Relaxed surfaces of Pd6S (P-31c)

Miller indices refer to the conventional cell with roughly a = 5.1 Å, c = 9.8 Å. A slab's termination, or an adsorbate's site, needn't be the most stable one. Unless it was free, the lattice is the bulk crystal's, which may come from another functional.

A (0001) slab (24 Pd and 4 S atoms), relaxed in RPBE:
28
Lattice="5.1589 0 0 0 8.9356 0 0 0 24.1111" pbc="T T F"
S 0.069 5.97 7.171
Pd 3.373 5.957 8.441
Pd 3.4 0.049 8.531
Pd 0.856 1.51 8.544
Pd 3.446 2.902 8.514
Pd 0.911 4.327 8.45
Pd 0.905 7.599 8.468
Pd 4.255 4.548 10.741
Pd 1.655 5.862 10.71
Pd 4.401 7.443 10.746
Pd 1.659 0.117 10.782
Pd 4.251 1.384 10.784
Pd 1.844 2.978 10.76
S 2.569 7.436 12.044
S 0.011 2.969 12.067
Pd 0.92 4.585 13.329
Pd 3.488 5.852 13.327
Pd 3.484 0.08 13.37
Pd 0.924 1.394 13.401
Pd 3.338 2.975 13.365
Pd 0.735 7.445 13.351
Pd 1.675 3.131 15.643
Pd 4.339 4.517 15.58
Pd 1.724 5.978 15.567
Pd 4.292 7.37 15.598
Pd 4.366 1.489 15.67
Pd 1.668 8.794 15.661
S 2.51 1.502 16.94

A (0001) slab with H added as an adsorbate (1 H, 24 Pd and 4 S atoms), relaxed in RPBE with the first 21 atoms held:
29
Lattice="5.1589 0 0 0 8.9356 0 0 0 24.1111" pbc="T T F"
S 0.069 5.97 5.921
Pd 0.911 4.327 7.2
Pd 3.373 5.957 7.191
Pd 0.905 7.599 7.218
Pd 3.4 0.049 7.281
Pd 0.856 1.51 7.294
Pd 3.446 2.902 7.264
Pd 1.659 0.117 9.532
Pd 4.251 1.384 9.534
Pd 1.844 2.978 9.51
Pd 4.255 4.548 9.491
Pd 1.655 5.862 9.46
Pd 4.401 7.443 9.496
S 0.011 2.969 10.817
S 2.569 7.436 10.794
Pd 3.484 0.08 12.12
Pd 3.338 2.975 12.115
Pd 0.92 4.585 12.079
Pd 3.488 5.852 12.077
Pd 0.735 7.445 12.101
Pd 0.924 1.394 12.151
Pd 1.726 5.975 14.345
Pd 4.364 1.494 14.417
Pd 1.68 3.107 14.393
Pd 4.306 4.488 14.359
Pd 4.282 7.414 14.373
Pd 1.689 8.819 14.411
H 0.014 5.956 14.93
S 2.53 1.507 15.719

A (0001) slab with H added as an adsorbate (1 H, 24 Pd and 4 S atoms), relaxed in RPBE with the first 21 atoms held:
29
Lattice="5.1589 0 0 0 8.9356 0 0 0 24.1111" pbc="T T F"
S 0.069 5.97 5.921
Pd 0.911 4.327 7.2
Pd 3.373 5.957 7.191
Pd 0.905 7.599 7.218
Pd 3.4 0.049 7.281
Pd 0.856 1.51 7.294
Pd 3.446 2.902 7.264
Pd 1.659 0.117 9.532
Pd 4.251 1.384 9.534
Pd 1.844 2.978 9.51
Pd 4.255 4.548 9.491
Pd 1.655 5.862 9.46
Pd 4.401 7.443 9.496
S 0.011 2.969 10.817
S 2.569 7.436 10.794
Pd 3.484 0.08 12.12
Pd 3.338 2.975 12.115
Pd 0.92 4.585 12.079
Pd 3.488 5.852 12.077
Pd 0.735 7.445 12.101
Pd 0.924 1.394 12.151
Pd 4.368 1.496 14.427
Pd 1.678 3.098 14.386
Pd 4.34 4.501 14.362
Pd 1.708 5.974 14.363
Pd 4.309 7.421 14.389
Pd 1.676 8.818 14.406
H 3.438 5.926 14.909
S 2.523 1.498 15.722

A (0001) slab with S added as an adsorbate (24 Pd and 5 S atoms), relaxed in RPBE with the first 21 atoms held:
29
Lattice="5.1589 0 0 0 8.9356 0 0 0 24.1111" pbc="T T F"
S 0.069 5.97 5.921
Pd 0.911 4.327 7.2
Pd 3.373 5.957 7.191
Pd 0.905 7.599 7.218
Pd 3.4 0.049 7.281
Pd 0.856 1.51 7.294
Pd 3.446 2.902 7.264
Pd 1.659 0.117 9.532
Pd 4.251 1.384 9.534
Pd 1.844 2.978 9.51
Pd 4.255 4.548 9.491
Pd 1.655 5.862 9.46
Pd 4.401 7.443 9.496
S 0.011 2.969 10.817
S 2.569 7.436 10.794
Pd 3.484 0.08 12.12
Pd 3.338 2.975 12.115
Pd 0.92 4.585 12.079
Pd 3.488 5.852 12.077
Pd 0.735 7.445 12.101
Pd 0.924 1.394 12.151
Pd 4.377 1.495 14.405
Pd 1.671 3.061 14.385
Pd 4.27 4.398 14.378
Pd 1.804 5.963 14.375
Pd 4.249 7.501 14.382
Pd 1.685 8.841 14.403
S 2.558 1.496 15.73
S 0.01 5.955 15.731

A (0001) slab with S added as an adsorbate (24 Pd and 5 S atoms), relaxed in RPBE with the first 21 atoms held:
29
Lattice="5.1589 0 0 0 8.9356 0 0 0 24.1111" pbc="T T F"
S 0.069 5.97 5.921
Pd 0.911 4.327 7.2
Pd 3.373 5.957 7.191
Pd 0.905 7.599 7.218
Pd 3.4 0.049 7.281
Pd 0.856 1.51 7.294
Pd 3.446 2.902 7.264
Pd 1.659 0.117 9.532
Pd 4.251 1.384 9.534
Pd 1.844 2.978 9.51
Pd 4.255 4.548 9.491
Pd 1.655 5.862 9.46
Pd 4.401 7.443 9.496
S 0.011 2.969 10.817
S 2.569 7.436 10.794
Pd 3.484 0.08 12.12
Pd 3.338 2.975 12.115
Pd 0.92 4.585 12.079
Pd 3.488 5.852 12.077
Pd 0.735 7.445 12.101
Pd 0.924 1.394 12.151
Pd 4.358 1.509 14.441
Pd 1.679 3.055 14.379
Pd 4.34 4.431 14.368
Pd 1.61 6.009 14.446
Pd 4.261 7.516 14.412
Pd 1.65 8.875 14.404
S 2.537 1.493 15.762
S 3.44 5.916 15.76

A (11-22) slab (48 Pd and 8 S atoms), relaxed in RPBE:
56
Lattice="8.9356 0 0 0 11.1025 0 0 0 21.5673" pbc="T T F"
S 3.006 2.21 7.018
S 1.462 7.761 7.018
Pd 1.387 0.611 7.292
Pd 3.08 6.162 7.292
Pd 4.555 0.549 7.356
Pd 7.408 0.534 7.377
Pd 7.441 3.594 7.365
Pd 5.996 6.085 7.377
Pd 8.848 6.1 7.356
Pd 5.962 9.145 7.365
Pd 1.452 3.751 7.677
Pd 4.539 3.751 7.716
Pd 3.016 9.302 7.677
Pd 8.864 9.303 7.716
Pd 0.054 1.826 9.42
Pd 2.977 1.897 9.406
Pd 1.491 7.448 9.406
Pd 4.414 7.377 9.42
Pd 5.94 1.758 9.477
Pd 7.463 7.309 9.477
S 7.438 3.45 9.571
S 5.965 9.001 9.571
Pd 2.947 4.971 9.791
Pd 1.521 10.522 9.791
Pd 0.093 4.997 9.927
Pd 5.845 4.976 9.937
Pd 4.375 10.548 9.927
Pd 7.558 10.527 9.937
Pd 1.378 2.973 11.63
Pd 4.561 2.952 11.64
Pd 3.09 8.524 11.63
Pd 8.843 8.503 11.64
Pd 7.414 2.977 11.777
Pd 5.989 8.529 11.777
S 2.971 4.499 11.996
S 1.497 10.05 11.996
Pd 2.995 0.64 12.091
Pd 8.881 0.571 12.147
Pd 4.522 6.123 12.147
Pd 1.472 6.191 12.091
Pd 5.958 0.5 12.162
Pd 7.445 6.052 12.162
Pd 0.071 4.197 13.851
Pd 5.92 4.198 13.89
Pd 4.397 9.748 13.851
Pd 7.483 9.749 13.89
Pd 4.38 1.848 14.211
Pd 1.528 1.863 14.19
Pd 2.974 4.355 14.203
Pd 0.087 7.4 14.211
Pd 2.94 7.415 14.19
Pd 1.494 9.906 14.203
Pd 7.548 1.786 14.276
Pd 5.855 7.338 14.276
S 5.93 0.187 14.549
S 7.474 5.738 14.549

A (11-22) slab with H added as an adsorbate (1 H, 48 Pd and 8 S atoms), relaxed in RPBE with the first 28 atoms held:
57
Lattice="8.9356 0 0 0 11.1025 0 0 0 21.5673" pbc="T T F"
S 3.006 2.21 5.768
S 1.462 7.761 5.768
Pd 1.387 0.611 6.042
Pd 3.08 6.162 6.042
Pd 4.555 0.549 6.106
Pd 7.408 0.534 6.127
Pd 7.441 3.594 6.115
Pd 5.996 6.085 6.127
Pd 8.848 6.1 6.106
Pd 5.962 9.145 6.115
Pd 1.452 3.751 6.427
Pd 3.016 9.302 6.427
Pd 4.539 3.751 6.466
Pd 8.864 9.303 6.466
Pd 0.054 1.826 8.17
Pd 5.94 1.758 8.227
Pd 2.977 1.897 8.156
Pd 7.463 7.309 8.227
Pd 1.491 7.448 8.156
Pd 4.414 7.377 8.17
S 7.438 3.45 8.321
S 5.965 9.001 8.321
Pd 2.947 4.971 8.541
Pd 1.521 10.522 8.541
Pd 0.093 4.997 8.677
Pd 5.845 4.976 8.687
Pd 4.375 10.548 8.677
Pd 7.558 10.527 8.687
Pd 1.377 2.962 10.392
Pd 4.563 2.958 10.394
Pd 3.079 8.524 10.373
Pd 8.843 8.512 10.393
Pd 7.417 3.003 10.534
Pd 5.98 8.537 10.528
S 2.962 4.501 10.748
Pd 3.018 0.638 10.839
Pd 1.455 6.189 10.843
S 1.498 10.064 10.752
Pd 5.961 0.506 10.92
Pd 8.871 0.58 10.894
Pd 4.513 6.129 10.888
Pd 7.438 6.059 10.922
Pd 0.063 4.225 12.646
Pd 4.364 9.761 12.599
Pd 7.474 9.751 12.641
Pd 5.904 4.223 12.65
Pd 2.915 7.418 12.934
Pd 1.573 1.827 12.962
Pd 7.529 1.793 13.045
Pd 4.399 1.863 12.965
Pd 2.988 4.363 12.955
Pd 0.081 7.408 12.964
Pd 5.807 7.362 13.028
Pd 1.482 9.906 12.959
S 5.907 0.168 13.329
S 7.435 5.787 13.31
H 0.152 2.656 13.59

A (11-22) slab with H added as an adsorbate (1 H, 48 Pd and 8 S atoms), relaxed in RPBE with the first 28 atoms held:
57
Lattice="8.9356 0 0 0 11.1025 0 0 0 21.5673" pbc="T T F"
S 3.006 2.21 5.768
S 1.462 7.761 5.768
Pd 1.387 0.611 6.042
Pd 3.08 6.162 6.042
Pd 4.555 0.549 6.106
Pd 7.408 0.534 6.127
Pd 7.441 3.594 6.115
Pd 5.996 6.085 6.127
Pd 8.848 6.1 6.106
Pd 5.962 9.145 6.115
Pd 1.452 3.751 6.427
Pd 3.016 9.302 6.427
Pd 4.539 3.751 6.466
Pd 8.864 9.303 6.466
Pd 0.054 1.826 8.17
Pd 5.94 1.758 8.227
Pd 2.977 1.897 8.156
Pd 7.463 7.309 8.227
Pd 1.491 7.448 8.156
Pd 4.414 7.377 8.17
S 7.438 3.45 8.321
S 5.965 9.001 8.321
Pd 2.947 4.971 8.541
Pd 1.521 10.522 8.541
Pd 0.093 4.997 8.677
Pd 5.845 4.976 8.687
Pd 4.375 10.548 8.677
Pd 7.558 10.527 8.687
Pd 1.368 2.97 10.401
Pd 4.561 2.951 10.39
Pd 3.098 8.525 10.383
Pd 8.842 8.504 10.389
Pd 7.417 2.989 10.533
Pd 5.985 8.527 10.528
S 2.966 4.499 10.737
S 1.501 10.05 10.747
Pd 3.006 0.635 10.843
Pd 1.471 6.199 10.837
Pd 5.967 0.503 10.917
Pd 8.882 0.572 10.892
Pd 4.52 6.118 10.917
Pd 7.444 6.05 10.928
Pd 5.941 4.199 12.649
Pd 7.488 9.749 12.639
Pd 4.388 9.773 12.611
Pd 0.076 4.25 12.655
Pd 2.923 7.437 12.942
Pd 1.547 1.843 12.969
Pd 4.402 1.843 12.964
Pd 7.557 1.79 13.027
Pd 3.029 4.383 12.977
Pd 0.088 7.415 12.964
Pd 5.82 7.366 13.035
Pd 1.493 9.934 12.956
S 5.945 0.189 13.308
S 7.439 5.787 13.328
H 1.474 3.482 13.572

A (11-22) slab with S added as an adsorbate (48 Pd and 9 S atoms), relaxed in RPBE with the first 28 atoms held:
57
Lattice="8.9356 0 0 0 11.1025 0 0 0 21.5673" pbc="T T F"
S 3.006 2.21 5.768
S 1.462 7.761 5.768
Pd 1.387 0.611 6.042
Pd 3.08 6.162 6.042
Pd 4.555 0.549 6.106
Pd 7.408 0.534 6.127
Pd 7.441 3.594 6.115
Pd 5.996 6.085 6.127
Pd 8.848 6.1 6.106
Pd 5.962 9.145 6.115
Pd 1.452 3.751 6.427
Pd 3.016 9.302 6.427
Pd 4.539 3.751 6.466
Pd 8.864 9.303 6.466
Pd 0.054 1.826 8.17
Pd 5.94 1.758 8.227
Pd 2.977 1.897 8.156
Pd 7.463 7.309 8.227
Pd 1.491 7.448 8.156
Pd 4.414 7.377 8.17
S 7.438 3.45 8.321
S 5.965 9.001 8.321
Pd 2.947 4.971 8.541
Pd 1.521 10.522 8.541
Pd 0.093 4.997 8.677
Pd 5.845 4.976 8.687
Pd 4.375 10.548 8.677
Pd 7.558 10.527 8.687
Pd 4.55 2.936 10.424
Pd 3.072 8.536 10.384
Pd 8.846 8.491 10.379
Pd 1.373 2.933 10.452
Pd 7.396 2.98 10.532
Pd 5.976 8.524 10.523
S 2.962 4.497 10.709
S 1.469 10.067 10.745
Pd 1.47 6.195 10.834
Pd 5.934 0.513 10.944
Pd 3 0.624 10.858
Pd 8.818 0.56 10.915
Pd 4.508 6.132 10.898
Pd 7.439 6.051 10.914
Pd 0.049 4.202 12.618
Pd 4.391 9.735 12.602
Pd 7.511 9.701 12.622
Pd 5.916 4.216 12.656
Pd 2.93 7.41 12.941
Pd 1.336 1.694 13.042
Pd 4.431 1.809 13.038
Pd 7.465 1.801 13.038
Pd 2.968 4.458 12.973
Pd 5.839 7.344 13.023
Pd 0.109 7.38 12.962
Pd 1.501 9.883 12.955
S 7.464 5.756 13.302
S 5.976 0.091 13.351
S 2.815 2.67 14.424

A (11-22) slab with S added as an adsorbate (48 Pd and 9 S atoms), relaxed in RPBE with the first 28 atoms held:
57
Lattice="8.9356 0 0 0 11.1025 0 0 0 21.5673" pbc="T T F"
S 3.006 2.21 5.768
S 1.462 7.761 5.768
Pd 1.387 0.611 6.042
Pd 3.08 6.162 6.042
Pd 4.555 0.549 6.106
Pd 7.408 0.534 6.127
Pd 7.441 3.594 6.115
Pd 5.996 6.085 6.127
Pd 8.848 6.1 6.106
Pd 5.962 9.145 6.115
Pd 1.452 3.751 6.427
Pd 3.016 9.302 6.427
Pd 4.539 3.751 6.466
Pd 8.864 9.303 6.466
Pd 0.054 1.826 8.17
Pd 5.94 1.758 8.227
Pd 2.977 1.897 8.156
Pd 7.463 7.309 8.227
Pd 1.491 7.448 8.156
Pd 4.414 7.377 8.17
S 7.438 3.45 8.321
S 5.965 9.001 8.321
Pd 2.947 4.971 8.541
Pd 1.521 10.522 8.541
Pd 0.093 4.997 8.677
Pd 5.845 4.976 8.687
Pd 4.375 10.548 8.677
Pd 7.558 10.527 8.687
Pd 1.385 2.918 10.363
Pd 4.587 2.969 10.43
Pd 3.049 8.547 10.399
Pd 8.853 8.511 10.374
Pd 5.973 8.519 10.531
Pd 7.395 3.05 10.556
S 2.951 4.473 10.721
S 1.464 10.107 10.745
Pd 3.044 0.626 10.847
Pd 4.512 6.124 10.847
Pd 5.975 0.523 10.914
Pd 8.823 0.6 10.918
Pd 7.472 6.048 10.943
Pd 1.487 6.186 10.859
Pd 0.115 4.116 12.573
Pd 4.456 9.749 12.593
Pd 7.492 9.723 12.628
Pd 1.54 1.776 12.932
Pd 5.854 4.359 12.887
Pd 1.595 9.906 12.94
Pd 4.419 1.841 12.983
Pd 7.471 1.888 13.048
Pd 2.903 4.232 13.002
Pd 2.993 7.406 13.013
Pd 0.178 7.492 12.955
Pd 5.91 7.273 13.117
S 5.978 0.185 13.306
S 7.709 5.755 13.32
S 4.266 5.826 14.06
